Relaxed structures: amorphous Si59.5Al40.5 oxynitride with 40% N

A learned potential made each cell by melting and quenching, and set its density. DFT then relaxed only the atoms.

A cell of the glass (Al13N19O29Si19), relaxed in r2SCAN:
80
Lattice="9.8816 0 0 0 9.8816 0 0 0 9.8816" pbc="T T T"
O 0.538 1.766 0.129
O 5.756 2.925 0.101
O 2.873 3.819 0.238
O 8.099 4.016 0.279
Si 9.039 0.918 0.368
O 5.569 5.766 0.427
O 5.64 8.615 0.462
O 9.355 9.3 0.8
Si 7.074 2.997 1.018
Si 9.142 5.07 0.994
Si 4.486 9.613 0.982
Al 1.72 4.881 1.143
Si 2.226 7.821 1.546
N 7.91 1.631 1.571
N 8.075 6.376 1.62
O 4.841 1.118 1.797
Si 6.498 5.792 1.831
Al 8.924 8.097 1.964
N 0.31 4.321 2.131
N 3.434 8.844 2.107
O 2.527 6.126 2.161
O 6.552 4.115 2.282
N 0.806 7.795 2.505
O 2.365 1.402 2.817
Si 3.939 1.796 2.975
Si 8.073 0.759 3.061
O 4.083 3.386 3.054
N 7.734 8.988 3.106
N 5.614 6.208 3.34
O 9.639 1.049 3.418
Si 1.466 6.66 3.557
Al 5.356 4.336 3.702
Al 0.251 4.031 3.918
Si 1.232 1.293 4.021
Al 3.33 9.213 4.002
Al 6.864 7.785 4.112
O 4.388 0.913 4.313
O 7.197 1.563 4.27
O 2.882 7.346 4.277
Si 4.484 6.919 4.519
N 0.583 5.775 4.612
N 1.253 2.775 4.843
N 8.457 4.158 4.782
N 5.161 8.429 4.822
N 1.752 9.806 4.948
Si 7.38 2.967 5.231
O 5.786 3.531 5.181
N 7.833 6.965 5.44
Al 5.684 0.217 5.512
Si 8.968 5.675 5.478
O 4.298 5.724 5.596
Si 1.006 9.431 6.443
O 7.31 9.523 6.381
Al 1.207 2.462 6.583
O 0.138 0.999 6.806
N 7.24 2.413 6.797
Si 8.021 8.002 6.785
O 9.652 8.414 6.828
O 4.753 1.012 6.958
Al 5.497 2.903 6.984
O 9.337 5.6 7.088
Si 3.893 5.666 7.223
Al 8.213 1.001 7.274
N 2.388 9.077 7.471
N 2.19 6.085 7.575
O 2.485 1.849 7.814
N 4.538 4.211 7.797
Si 3.435 0.507 7.902
O 0.956 3.666 7.863
Si 0.716 5.321 8.068
N 4.399 7.103 8.067
O 7.331 7.551 8.166
Si 2.758 7.57 8.281
O 8.142 0.866 8.934
Al 5.87 7.376 9.129
Al 1.714 2.712 9.235
O 3.83 0.326 9.446
Al 4.645 4.195 9.619
N 0.481 5.5 9.732
O 2.278 7.724 9.829

A cell of the glass (Al13N19O29Si19), relaxed in r2SCAN:
80
Lattice="9.8816 0 0 0 9.8816 0 0 0 9.8816" pbc="T T T"
Si 6.635 6.693 0.044
O 2.894 2.563 0.137
N 5.497 2.336 0.73
O 3.933 8.656 0.715
O 8.353 3.167 0.835
O 6.368 5.162 0.843
Si 2.364 8.229 0.937
Si 5.472 8.929 1.239
O 9.298 8.901 1.343
O 1.78 9.601 1.496
N 2.195 6.688 1.589
N 6.185 7.407 1.563
Al 2.375 2.632 1.798
O 0.776 1.821 2.009
Si 0.337 0.121 2.264
Si 5.307 1.807 2.335
Al 9.04 2.499 2.342
O 2.196 4.22 2.447
Si 5.935 5.905 2.392
N 5.745 0.131 2.542
O 8.61 0.822 2.66
O 3.7 1.952 2.943
Si 2.717 5.683 2.882
O 6.251 2.827 3.214
N 4.452 5.762 3.187
Al 7.35 0.016 3.575
N 7.035 5.364 3.576
O 0.699 9.489 3.759
N 8.844 3.225 3.98
Si 7.23 3.748 4.146
O 9.715 6.549 4.188
O 8.03 8.37 4.296
Al 8 6.593 4.439
N 2.482 6.112 4.577
Al 9.875 8.282 4.711
Al 3.196 1.958 4.786
Si 4.156 6.328 4.843
O 1.517 2.435 4.93
O 5.195 7.716 5.022
N 6.688 0.775 5.101
Si 0.043 2.947 5.324
Al 5.321 9.494 5.378
Al 0.891 5.984 5.525
O 3.682 0.315 5.56
O 4.162 3.03 5.658
N 6.993 3.538 5.956
N 9.8 4.476 6.206
Si 7.428 1.719 6.257
O 7.615 6.192 6.271
N 0.628 7.659 6.343
N 9.17 1.681 6.353
N 4.668 5.778 6.451
Al 5.124 3.93 6.688
Si 8.195 4.629 6.831
Al 6.118 7.099 6.794
O 5.933 8.941 7.068
Al 3.274 9.8 7.28
O 1.504 0.2 7.505
O 3.37 8.037 7.563
Si 9.816 0.997 7.807
O 6.982 1.327 7.813
Si 0.824 8.471 7.752
Si 4.032 6.564 7.976
Si 5.918 0.178 8.316
N 4.368 0.874 8.37
N 9.26 9.346 8.367
O 5.131 3.509 8.454
N 7.962 4.191 8.459
N 5.652 6.729 8.578
O 2.979 5.672 8.753
O 0.084 2.188 8.88
Si 4.328 2.289 9.356
Si 9.281 3.605 9.381
N 1.115 7.754 9.365
O 8.197 7.097 9.601
Si 9.285 8.317 9.75
O 6.309 9.393 9.745
Al 6.621 3.6 9.769
O 0.516 4.647 9.795
Al 1.657 5.913 9.858

A cell of the glass (Al13N19O29Si19), relaxed in r2SCAN:
80
Lattice="9.8816 0 0 0 9.8816 0 0 0 9.8816" pbc="T T T"
O 7.576 3.252 0.136
O 1.578 7.089 0.142
Al 5.276 9.649 0.398
Si 3.245 7.228 0.609
O 8.415 0.394 0.654
Si 4.538 2.248 0.765
N 3.52 8.934 0.758
O 4.78 3.832 0.882
O 6.465 8.491 0.89
Si 0.726 4.023 0.993
Si 4.953 5.463 1.013
Si 2.336 0.302 1.16
O 9.414 5.228 1.191
O 8.81 7.824 1.22
O 5.869 1.351 1.286
N 0.089 2.529 1.373
Al 7.71 4.526 1.385
Al 0.326 6.826 1.41
Al 7.744 1.888 1.479
N 6.518 5.831 1.537
N 3.196 1.753 1.762
N 3.708 6.232 2.006
Al 7.181 7.431 2.049
O 1.726 4.606 2.141
N 0.97 0.064 2.15
Al 8.988 9.409 2.236
O 7.557 3.374 2.665
Si 0.341 1.564 2.77
O 1.097 7.336 2.855
N 8.58 1.147 3.169
Si 2.872 5.228 3.153
O 7.951 8.355 3.401
Si 3.105 2.219 3.463
N 3.722 3.842 3.845
N 1.417 2.206 3.962
O 4.002 1.053 4.218
Al 7.707 2.577 4.237
Si 1.496 7.529 4.383
O 5.411 5.832 4.666
N 2.238 6.004 4.657
O 5.228 8.521 4.802
O 6.17 3.255 5.027
O 2.658 8.815 5.042
Si 4.937 4.304 5.066
Al 8.333 8.503 5.177
Si 4.175 9.68 5.232
N 0.317 8.304 5.356
Si 0.807 2.356 5.599
N 8.949 2.402 5.631
Si 5.8 7.151 5.562
O 7.372 7.189 5.726
Si 2.338 5.116 6.16
Si 1.411 9.321 6.176
O 7.891 9.87 6.204
N 1.268 3.819 6.358
N 1.521 1.068 6.527
N 3.958 4.744 6.596
N 4.353 0.379 6.808
Si 8.304 1.399 6.829
O 5.084 7.084 7.024
O 6.789 2.06 7.466
O 1.349 5.947 7.456
O 1.972 8.707 7.611
Si 0.507 4.414 7.789
O 8.798 4.525 7.763
Si 5.525 0.964 7.885
Si 4.802 5.705 7.862
Al 2.837 0.743 7.979
O 9.146 1.506 8.193
O 6.079 4.808 8.186
Al 7.362 3.701 8.319
Al 0.867 7.529 8.346
O 9.147 8.105 8.547
O 6.352 9.679 8.713
N 4.37 1.488 9.088
N 1.047 3.727 9.234
N 4.237 6.224 9.445
O 1.75 0.793 9.498
Al 0.333 1.907 9.494
Al 7.906 8.883 9.537

A cell of the glass (Al13N19O29Si19), relaxed in r2SCAN:
80
Lattice="9.8816 0 0 0 9.8816 0 0 0 9.8816" pbc="T T T"
Si 2.055 9.352 0.146
O 4.504 3.824 0.172
Al 0.49 2.168 0.397
O 6.146 9.517 0.45
Si 7.752 9.663 0.374
Si 8.097 4.559 0.718
O 9.329 5.595 0.773
O 2.764 5.84 0.766
Al 9.685 7.249 0.764
O 2.075 3.246 0.91
N 1.084 0.543 1.034
N 3.234 8.553 1.144
N 8.867 3.047 1.383
Al 5.046 8.848 1.559
Al 5.346 3.751 1.69
N 6.77 4.891 1.773
Si 3.358 6.96 1.767
N 8.289 0.326 1.938
O 5.068 7.013 1.864
Si 7.792 1.894 2.195
O 6.114 2.137 2.18
O 0.18 7.84 2.378
Al 0.124 9.643 2.443
Si 2.574 2.934 2.591
Si 6.318 6.173 2.802
N 3.876 3.966 2.858
Al 9.512 3.598 3.166
N 7.418 7.362 3.175
O 5.368 9.485 3.212
O 3.268 1.476 3.322
O 2.974 6.483 3.285
N 1.17 2.761 3.457
Al 5.06 1.314 3.578
O 9.331 5.177 3.571
Al 9.105 6.832 3.571
O 8.214 2.408 3.772
Si 3.805 5.236 4.041
N 5.453 5.65 4.22
O 0.765 9.745 4.189
Al 6.653 8.622 4.25
Al 1.714 1.348 4.441
O 7.666 0.071 4.729
Si 7.503 1.622 5.128
N 5.825 2.031 5.076
O 9.646 7.109 5.284
O 3.049 4.891 5.454
Al 0.643 8.652 5.702
Si 6.068 6.01 5.847
N 6.11 7.74 5.796
O 1.373 1.627 6.195
N 7.564 5.319 6.332
O 2.273 8.445 6.273
O 0.211 4.467 6.411
Si 9.171 5.81 6.412
N 4.49 0.187 6.482
Si 4.999 1.836 6.614
N 8.385 1.937 6.553
Al 0.035 2.819 6.839
N 3.53 2.679 7.04
Si 3.609 4.43 6.958
N 5.147 5.094 7.023
Si 5.645 8.815 6.975
O 9.743 9.207 7.175
Si 3.316 9.096 7.301
O 6.902 9.632 7.591
Si 2.243 1.715 7.661
Al 6.649 4.185 7.659
Si 7.407 1.299 7.847
N 6.103 2.35 7.8
O 9.558 6.645 7.774
O 4.471 8.114 7.947
O 2.675 4.725 8.326
Si 9.587 8.156 8.35
N 2.566 0.239 8.501
O 0.916 2.431 8.463
O 7.638 4.263 9.101
O 8.183 1.11 9.284
O 1.102 8.025 9.445
N 8.538 8.301 9.671
Si 3.045 4.442 9.88

A cell of the glass (Al13N19O29Si19), relaxed in r2SCAN:
80
Lattice="9.8816 0 0 0 9.8816 0 0 0 9.8816" pbc="T T T"
O 3.564 9.432 0.093
N 9.766 6.412 0.367
Si 0.135 1.06 0.568
O 0.987 2.502 0.594
N 8.336 1.64 0.748
Si 2.088 3.611 0.87
O 7.114 9.084 0.902
O 3.58 2.849 0.995
N 5.656 1.526 1.087
O 7.449 6.293 1.083
Si 6.38 7.688 1.249
N 0.817 0.025 1.643
Si 7.098 0.741 1.572
Al 2.592 9.326 1.592
Si 9.013 6.333 1.909
Si 4.446 1.846 2.173
N 1.818 4.635 2.17
N 2.1 7.636 2.304
N 3.521 0.548 2.733
O 8.909 7.669 2.7
Si 2.47 6.141 2.841
Al 0.518 8.558 2.782
N 5.929 7.642 2.86
N 9.086 4.969 2.994
O 3.989 5.716 3.087
N 7.286 0.583 3.241
Si 0.755 4.4 3.454
Si 5.36 6.301 3.714
N 4.796 2.387 3.792
N 6.338 4.908 3.77
Al 6.441 9.015 3.999
Si 3.916 0.879 4.35
O 0.66 3.058 4.275
Si 7.951 4.756 4.255
O 1.523 5.672 4.306
O 0.528 8.706 4.482
O 7.632 3.125 4.636
Si 5.836 3.452 4.568
Al 7.933 1.322 4.765
N 4.879 9.531 5.107
O 5.139 6.707 5.244
O 7.672 8.687 5.222
O 2.725 1.257 5.346
Al 1.131 1.829 5.412
Si 9.255 8.947 5.528
O 8.448 5.565 5.583
N 9.463 0.8 5.802
Al 4.177 7.974 5.893
O 2.55 7.636 6.023
O 6.838 1.134 6.148
Al 1.832 6.135 6.053
N 5.542 3.556 6.218
O 2.917 4.743 6.504
Al 5.629 0.006 6.798
O 9.438 7.892 6.764
Si 8.974 6.343 6.934
O 1.008 2.588 7.068
Si 4.384 4.294 7.147
Al 6.47 2.406 7.327
N 0.606 5.626 7.435
Al 9.609 1.439 7.543
N 5.052 8.241 7.598
Al 1.875 3.911 7.762
O 5.019 5.56 7.879
O 8.196 2.402 7.975
O 5.309 1.173 8.052
N 7.641 6.389 8.133
O 3.698 3.225 8.217
Si 5.926 6.827 8.26
O 0.21 0.559 8.904
O 2.728 7.217 8.922
O 6.261 3.23 9.063
Al 1.321 6.272 9.142
Si 4.024 8.139 9.153
Al 4.789 2.205 9.43
O 1.99 4.586 9.427
Si 7.789 2.823 9.548
Si 8.335 5.811 9.57
O 8.505 4.233 9.773
N 5.364 7.245 9.855

A cell of the glass (Al13N19O27Si18), relaxed in r2SCAN:
77
Lattice="9.7438 0 0 0 9.7438 0 0 0 9.7438" pbc="T T T"
Al 0.656 1.93 0.199
N 7.139 7.063 0.226
Si 1.251 8.981 0.316
O 0.937 3.57 0.448
N 5.187 4.753 0.389
O 4.491 7.458 0.387
Al 7.865 0.202 0.547
N 8.034 4.173 0.507
N 0.151 6.143 0.482
N 9.304 8.828 0.537
N 1.841 0.752 0.821
O 8.736 1.686 0.932
Si 8.71 7.285 0.923
Si 3.492 1.008 0.982
O 3.799 2.596 1.032
O 2.778 5.455 0.984
O 2.011 7.89 1.236
Si 1.536 6.355 1.427
Al 5.905 7.737 1.448
Si 4.952 3.6 1.629
Si 7.898 2.96 1.685
O 6.683 9.341 1.794
N 6.268 2.536 2.066
O 4.216 0.343 2.256
O 8.429 7.169 2.582
Al 5.807 0.824 2.812
O 4.464 4.456 3.009
O 1.163 6.164 2.969
O 5.958 6.75 3.012
N 8.765 3.073 3.152
O 1.909 3.14 3.351
O 0.748 0.929 3.835
Si 7.47 6.714 3.788
Si 0.517 2.574 3.882
Al 3.181 3.947 4.112
Al 4.623 6.168 4.276
O 1.995 8.343 4.303
Si 1.568 6.731 4.423
N 5.999 0.542 4.708
Si 8.277 3.702 4.694
N 7.688 5.345 4.709
Si 1.507 0.007 4.892
N 2.85 5.701 4.859
O 4.728 7.809 4.908
O 4.216 2.602 4.966
O 7.39 7.956 5.017
N 0.028 3.202 5.395
O 0.306 6.752 5.405
Si 5.823 8.772 5.509
Si 5.777 1.998 5.573
N 6.987 3.114 5.682
O 5.016 5.212 5.774
N 2.42 0.804 6.137
Al 8.999 7.92 6.069
O 0.328 9.392 6.1
Al 6.642 4.864 6.205
Si 3.437 2.175 6.429
Al 3.405 5.259 6.663
N 2.619 3.557 6.879
Al 0.772 3.342 7.037
N 4.981 1.72 7.103
N 5.534 8.7 7.332
Si 1.32 0.264 7.378
O 8.369 8.018 7.595
O 6.771 5.681 7.771
O 9.611 4.459 8.005
O 0.647 1.624 8.077
N 3.565 6.306 8.131
Al 6.877 7.476 8.127
Si 5.488 0.516 8.193
N 1.882 8.832 8.422
Al 3.667 8.133 8.482
O 6.88 0.673 8.943
O 4.248 0.273 9.299
Al 6.793 5.214 9.516
Si 9.578 4.581 9.616
Si 3.971 5.85 9.704
